Relaxed surfaces of MnIr2 (Cmcm)

Miller indices refer to the conventional cell with roughly a = 8.2 Å, b = 4.7 Å, c = 4.3 Å. A slab's termination, or an adsorbate's site, needn't be the most stable one. Unless it was free, the lattice is the bulk crystal's, which may come from another functional.

A (001) slab (16 Ir and 8 Mn atoms), relaxed in RPBE:
24
Lattice="4.7301 0 0 -0.0719 8.1516 0 0 0 20.8338" pbc="T T F"
Mn 0.774 1.363 7.108
Mn 3.103 5.439 7.108
Ir 3.106 2.76 7.182
Ir 0.771 4.024 7.191
Ir 0.705 6.836 7.182
Ir 3.1 8.1 7.191
Ir 1.569 0.028 9.334
Ir 3.955 1.361 9.335
Mn 1.569 2.729 9.349
Ir 3.898 4.104 9.334
Ir 1.554 5.437 9.335
Mn 3.899 6.805 9.349
Mn 0.76 1.347 11.484
Ir 3.104 2.715 11.499
Ir 0.76 4.048 11.5
Mn 3.089 5.422 11.484
Ir 0.703 6.791 11.499
Ir 3.09 8.124 11.5
Ir 1.558 0.052 13.643
Ir 3.887 4.128 13.643
Ir 3.954 1.315 13.652
Mn 1.555 2.713 13.726
Ir 1.553 5.391 13.652
Mn 3.885 6.789 13.726

A (001) slab with H added as an adsorbate (1 H, 32 Ir and 16 Mn atoms, net moment 0.3 μB), relaxed in RPBE with the first 24 atoms held:
49
Lattice="4.6582 8.1516 0 -9.4602 0 0 0 0 20.8338" pbc="T T F"
Mn -3.956 1.363 5.858
Mn 0.774 1.363 5.858
Ir -6.355 2.76 5.932
Ir -1.625 2.76 5.932
Ir -3.959 4.024 5.941
Ir 0.771 4.024 5.941
Mn -1.627 5.439 5.858
Mn 3.103 5.439 5.858
Ir -4.026 6.836 5.932
Ir 0.705 6.836 5.932
Ir -1.63 8.1 5.941
Ir 3.1 8.1 5.941
Ir -7.892 0.028 8.084
Ir -3.161 0.028 8.084
Ir -5.505 1.361 8.085
Ir -0.775 1.361 8.085
Mn -7.891 2.729 8.099
Mn -3.161 2.729 8.099
Ir -5.562 4.104 8.084
Ir -0.832 4.104 8.084
Ir -3.176 5.437 8.085
Ir 1.554 5.437 8.085
Mn -5.562 6.805 8.099
Mn -0.832 6.805 8.099
Mn -3.971 1.347 10.235
Mn 0.762 1.347 10.232
Ir -6.362 2.713 10.248
Ir -1.63 2.715 10.246
Ir -3.976 4.049 10.249
Mn -1.646 5.423 10.237
Mn 3.085 5.411 10.24
Ir -4.024 6.804 10.249
Ir 0.697 6.795 10.248
Ir -1.658 8.117 10.247
Ir 0.756 4.051 10.25
Ir 3.084 8.121 10.253
Ir -7.926 0.046 12.396
Ir -3.141 0.044 12.384
Ir -0.781 1.319 12.398
Ir -0.846 4.132 12.393
Ir -5.582 4.154 12.39
Ir -3.186 5.397 12.4
Ir 1.538 5.396 12.401
Ir -5.523 1.337 12.455
Mn -7.904 2.717 12.475
Mn -3.187 2.713 12.5
Mn -5.575 6.792 12.484
Mn -0.856 6.794 12.476
H -5.296 1.327 14.049

A (001) slab with H added as an adsorbate (1 H, 32 Ir and 16 Mn atoms, net moment 0.1 μB), relaxed in RPBE with the first 24 atoms held:
49
Lattice="4.6582 8.1516 0 -9.4602 0 0 0 0 20.8338" pbc="T T F"
Mn -3.956 1.363 5.858
Mn 0.774 1.363 5.858
Ir -6.355 2.76 5.932
Ir -1.625 2.76 5.932
Ir -3.959 4.024 5.941
Ir 0.771 4.024 5.941
Mn -1.627 5.439 5.858
Mn 3.103 5.439 5.858
Ir -4.026 6.836 5.932
Ir 0.705 6.836 5.932
Ir -1.63 8.1 5.941
Ir 3.1 8.1 5.941
Ir -7.892 0.028 8.084
Ir -3.161 0.028 8.084
Ir -5.505 1.361 8.085
Ir -0.775 1.361 8.085
Mn -7.891 2.729 8.099
Mn -3.161 2.729 8.099
Ir -5.562 4.104 8.084
Ir -0.832 4.104 8.084
Ir -3.176 5.437 8.085
Ir 1.554 5.437 8.085
Mn -5.562 6.805 8.099
Mn -0.832 6.805 8.099
Mn -3.978 1.345 10.232
Mn 0.756 1.347 10.236
Ir -6.352 2.716 10.247
Ir -1.628 2.716 10.245
Ir 0.75 4.05 10.245
Mn -1.647 5.421 10.231
Mn 3.086 5.416 10.243
Ir -4.026 6.788 10.245
Ir -1.642 8.126 10.248
Ir 3.087 8.126 10.247
Ir -3.969 4.049 10.255
Ir 0.701 6.788 10.258
Ir -7.895 0.051 12.392
Ir -3.174 0.066 12.39
Ir -5.509 1.299 12.402
Ir -0.785 1.316 12.402
Ir -5.546 4.12 12.42
Ir -0.859 4.122 12.388
Ir -3.168 5.398 12.4
Ir 1.531 5.412 12.423
Mn -7.914 2.697 12.465
Mn -3.185 2.716 12.473
Mn -5.568 6.803 12.479
Mn -0.838 6.779 12.467
H 2.643 4.642 13.632

A (001) slab with S added as an adsorbate (32 Ir, 16 Mn and 1 S atoms, net moment 1.1 μB), relaxed in RPBE with the first 24 atoms held:
49
Lattice="4.6582 8.1516 0 -9.4602 0 0 0 0 20.8338" pbc="T T F"
Mn -3.956 1.363 5.858
Mn 0.774 1.363 5.858
Ir -6.355 2.76 5.932
Ir -1.625 2.76 5.932
Ir -3.959 4.024 5.941
Ir 0.771 4.024 5.941
Mn -1.627 5.439 5.858
Mn 3.103 5.439 5.858
Ir -4.026 6.836 5.932
Ir 0.705 6.836 5.932
Ir -1.63 8.1 5.941
Ir 3.1 8.1 5.941
Ir -7.892 0.028 8.084
Ir -3.161 0.028 8.084
Ir -5.505 1.361 8.085
Ir -0.775 1.361 8.085
Mn -7.891 2.729 8.099
Mn -3.161 2.729 8.099
Ir -5.562 4.104 8.084
Ir -0.832 4.104 8.084
Ir -3.176 5.437 8.085
Ir 1.554 5.437 8.085
Mn -5.562 6.805 8.099
Mn -0.832 6.805 8.099
Mn -3.984 1.347 10.229
Mn 0.757 1.338 10.245
Ir -3.971 4.053 10.248
Mn -1.645 5.416 10.23
Mn 3.082 5.418 10.238
Ir 0.708 6.791 10.245
Ir -1.635 8.121 10.245
Ir -6.36 2.71 10.26
Ir -1.626 2.714 10.253
Ir 0.76 4.05 10.261
Ir -4.017 6.798 10.261
Ir 3.084 8.128 10.257
Ir -3.186 0.044 12.388
Ir -5.458 1.323 12.384
Ir -5.563 4.127 12.391
Ir -0.867 4.169 12.376
Ir -3.19 5.388 12.405
Ir 1.544 5.399 12.4
Mn 3.862 6.765 12.444
Ir -0.851 1.354 12.458
Mn -3.17 2.711 12.458
Mn 1.562 2.752 12.488
Mn -0.842 6.795 12.469
Ir -3.188 8.133 12.452
S 0.761 1.332 14.121

A (001) slab with S added as an adsorbate (32 Ir, 16 Mn and 1 S atoms, net moment 0.6 μB), relaxed in RPBE with the first 24 atoms held:
49
Lattice="4.6582 8.1516 0 -9.4602 0 0 0 0 20.8338" pbc="T T F"
Mn -3.956 1.363 5.858
Mn 0.774 1.363 5.858
Ir -6.355 2.76 5.932
Ir -1.625 2.76 5.932
Ir -3.959 4.024 5.941
Ir 0.771 4.024 5.941
Mn -1.627 5.439 5.858
Mn 3.103 5.439 5.858
Ir -4.026 6.836 5.932
Ir 0.705 6.836 5.932
Ir -1.63 8.1 5.941
Ir 3.1 8.1 5.941
Ir -7.892 0.028 8.084
Ir -3.161 0.028 8.084
Ir -5.505 1.361 8.085
Ir -0.775 1.361 8.085
Mn -7.891 2.729 8.099
Mn -3.161 2.729 8.099
Ir -5.562 4.104 8.084
Ir -0.832 4.104 8.084
Ir -3.176 5.437 8.085
Ir 1.554 5.437 8.085
Mn -5.562 6.805 8.099
Mn -0.832 6.805 8.099
Mn -3.978 1.339 10.23
Mn 0.754 1.345 10.24
Ir -1.624 2.714 10.239
Ir -3.96 4.051 10.241
Mn -1.655 5.415 10.226
Ir -4.029 6.788 10.248
Ir 0.696 6.797 10.245
Ir -1.645 8.128 10.246
Ir 3.089 8.124 10.249
Ir -6.35 2.718 10.268
Ir 0.744 4.053 10.268
Mn 3.086 5.414 10.263
Ir -7.899 0.062 12.388
Ir -3.164 0.071 12.386
Ir -5.498 1.269 12.397
Ir -0.78 1.325 12.403
Ir -0.906 4.112 12.384
Ir -3.168 5.406 12.388
Ir 1.493 5.423 12.44
Mn -0.83 6.779 12.444
Mn -7.887 2.727 12.52
Mn -3.19 2.711 12.452
Ir -5.518 4.078 12.451
Mn -5.57 6.805 12.486
S -7.087 4.151 14.167
